Relaxed surfaces of TaSN (P213)

Miller indices refer to the conventional cell with roughly a = 5.5 Å. A slab's termination, or an adsorbate's site, needn't be the most stable one. Unless it was free, the lattice is the bulk crystal's, which may come from another functional.

A (110) slab (12 N, 12 S and 12 Ta atoms), relaxed in r2SCAN:
36
Lattice="5.5535 0 0 0 7.8538 0 0 0 25.987" pbc="T T F"
S 4.394 2.591 7.097
S 4.773 6.314 7.272
N 1.953 5.038 8.119
Ta 5.049 0.618 8.231
Ta 0.45 3.934 8.591
N 0.95 1.96 8.833
N 3.515 0.209 9.251
Ta 3.146 5.919 9.279
N 4.667 4.697 9.885
S 0.893 7.22 10.068
Ta 2.25 1.432 10.187
S 1.768 3.919 10.73
S 4.513 2.02 11.34
Ta 5.067 4.518 11.923
S 3.654 6.529 11.925
N 1.803 1.191 12.113
Ta 0.303 7.787 12.576
N 0.776 5.84 12.797
N 3.553 3.977 13.19
Ta 3.079 2.03 13.411
N 4.58 0.772 13.874
S 0.877 3.288 14.062
Ta 2.29 5.299 14.064
S 1.737 7.797 14.647
S 4.545 5.898 15.257
Ta 5.027 0.532 15.8
S 3.67 2.597 15.919
N 1.891 5.12 16.102
N 0.738 1.755 16.736
Ta 0.369 3.898 16.708
N 3.727 0.004 17.154
Ta 3.226 5.883 17.396
Ta 2.272 1.345 17.756
N 4.73 4.779 17.868
S 1.997 3.503 18.715
S 1.618 7.226 18.89

A (111) slab (16 N, 16 S and 16 Ta atoms), relaxed in r2SCAN with the first 18 atoms held:
48
Lattice="7.8538 0 0 3.9269 6.8016 0 0 0 26.6944" pbc="T T F"
Ta 6.461 3.071 11.484
Ta 9.817 4.06 11.484
Ta 7.283 6.472 11.484
N 7.854 4.534 11.579
S 3.927 2.267 11.693
Ta 0 0 12.416
N 1.963 0.248 12.832
N 6.657 1.576 12.832
N 3.16 4.977 12.832
S 9.182 3.034 13.863
S 5.89 4.134 13.863
S 8.489 6.435 13.863
Ta 2.534 0.804 14.69
Ta 5.89 1.793 14.69
Ta 3.356 4.205 14.69
N 3.927 2.267 14.786
S 0 0 14.899
Ta 7.854 4.534 15.622
S 5.461 0.868 7.259
S 1.948 1.638 7.259
S 4.372 4.295 7.259
S 7.854 4.534 7.903
Ta 7.314 1.92 8.381
Ta 10.388 5.374 8.381
Ta 5.86 6.309 8.381
N 0 0 8.555
Ta 3.927 2.267 9.123
N 3.199 0.428 9.564
N 5.884 2.556 9.564
N 2.698 3.818 9.564
S 8.484 1.904 10.636
S 5.261 5.304 10.636
S 9.817 6.395 10.636
N 7.028 2.733 16.006
N 9.827 4.72 16.006
N 6.706 6.15 16.006
S 5.265 0.695 16.936
S 1.897 1.895 16.936
S 4.619 4.212 16.936
Ta 7.104 1.878 17.949
Ta 10.529 5.213 17.949
Ta 5.928 6.512 17.949
S 7.854 4.534 18.175
N 0 0 18.34
Ta 3.927 2.267 18.636
N 3.024 0.632 19.203
N 5.795 2.303 19.203
N 2.962 3.867 19.203

A (201) slab (20 N, 20 S and 20 Ta atoms), relaxed in r2SCAN:
60
Lattice="5.5535 0 0 0 12.4179 0 0 0 27.7195" pbc="T T F"
S 5.077 2.78 6.335
Ta 0.507 4.552 7.774
S 2.774 4.746 8.1
S 4.739 11.57 8.157
Ta 5.068 1.497 8.36
N 5.449 5.997 8.79
N 0.473 3.193 9.039
N 1.852 10.886 9.184
N 3.443 1.585 9.261
S 3.752 8.588 9.658
Ta 2.278 3.094 9.922
Ta 0.334 10.095 10.077
Ta 2.99 12.043 10.108
S 0.895 1.079 10.448
Ta 5.056 6.82 10.465
N 0.905 8.234 10.645
S 4.419 4.093 10.892
N 4.574 11.249 11.109
N 1.703 3.652 11.707
N 3.448 6.544 11.815
S 1.723 10.718 12.001
Ta 2.29 8.11 12.08
S 3.585 1.242 12.416
Ta 0.191 2.686 12.671
Ta 3.009 4.829 12.753
S 0.767 6.251 12.777
Ta 5.007 11.704 13.028
S 4.482 9.081 13.165
N 0.702 0.865 13.405
N 4.549 3.88 13.703
N 1.772 8.538 14.017
N 3.479 11.553 14.314
S 1.705 3.337 14.554
Ta 2.23 0.714 14.691
S 3.544 6.167 14.942
Ta 0.232 7.589 14.967
Ta 2.968 9.732 15.049
S 0.808 11.176 15.303
Ta 5.067 4.308 15.64
S 4.499 1.7 15.718
N 0.671 5.873 15.904
N 4.48 8.765 16.013
N 1.797 1.168 16.61
S 1.642 8.325 16.827
N 3.681 4.184 17.075
Ta 2.279 5.598 17.255
S 3.671 11.339 17.271
Ta 0.214 0.375 17.612
Ta 3.111 2.323 17.643
Ta 5.054 9.324 17.798
S 0.975 3.83 18.061
N 4.629 1.532 18.536
N 0.666 10.832 18.459
N 3.25 9.225 18.681
N 2.672 6.421 18.929
Ta 2.291 10.921 19.36
S 1.962 0.848 19.563
S 5.551 7.672 19.619
Ta 3.283 7.866 19.946
S 2.3 9.638 21.385

A (221) slab (24 N, 24 S and 24 Ta atoms), relaxed in r2SCAN with the first 29 atoms held:
72
Lattice="7.8538 0 0 3.9269 11.7807 0 0 0 26.6367" pbc="T T F"
S 5.89 1.944 11.152
N 5.89 9.705 11.218
S 3.927 4.793 11.424
S 1.329 0.886 11.452
N 3.16 7.711 11.782
Ta 3.356 2.237 11.93
S 8.489 9.394 12.377
N 3.927 0.399 12.548
Ta 9.817 11.697 12.586
Ta 7.854 2.808 12.737
N 6.657 4.438 12.708
Ta 6.461 10.746 12.855
S 5.89 7.18 13.003
N 1.963 3.16 13.069
S 9.182 6.122 13.303
S 3.927 10.029 13.275
N 7.087 1.166 13.633
Ta 3.356 7.473 13.781
S 4.562 2.849 14.228
Ta 5.89 5.152 14.437
N 3.927 5.635 14.4
Ta 7.854 8.044 14.588
N 6.657 9.674 14.559
Ta 2.534 4.201 14.706
S 1.963 0.635 14.855
N 9.817 8.396 14.92
S 7.854 3.484 15.126
S 9.182 11.357 15.154
N 7.087 6.402 15.484
S 1.541 2.978 7.32
S 5.368 2.249 7.553
S 4.307 10.768 8.359
Ta 7.302 3.236 8.493
Ta 1.925 1.197 9.047
N 2.867 5.61 9
S 7.733 11.224 8.974
Ta 4.006 4.143 9.133
Ta 6.375 0.152 9.246
N 7.774 1.587 9.229
S 9.699 8.527 9.215
N 5.956 4.609 9.285
S 5.363 7.665 9.368
N 3.136 2.422 9.88
Ta 7.335 8.753 10.191
S 8.494 4.174 10.544
Ta 9.894 6.44 10.59
N 7.887 6.935 10.682
Ta 3.937 9.276 10.846
N 10.556 10.957 10.845
Ta 6.471 5.558 11.02
Ta 7.246 0.938 15.777
S 4.592 8.098 15.972
Ta 5.942 10.506 16.325
Ta 3.857 1.424 16.367
N 2.806 3.128 16.46
S 9.77 5.946 16.478
N 3.954 10.94 16.541
Ta 10.483 9.357 16.631
N 5.798 1.778 16.831
S 5.221 4.771 16.877
S 7.818 8.78 17.077
N 6.996 11.754 17.317
Ta 6.988 6.324 17.581
Ta 1.801 4.171 17.997
Ta 3.803 6.688 18.125
S 0.651 1.786 18.169
Ta 6.531 3.086 18.242
N 2.84 8.387 18.205
N 7.772 4.737 18.42
N 5.632 6.968 18.685
N 2.944 5.186 19.047
S 5.335 2.773 20.012
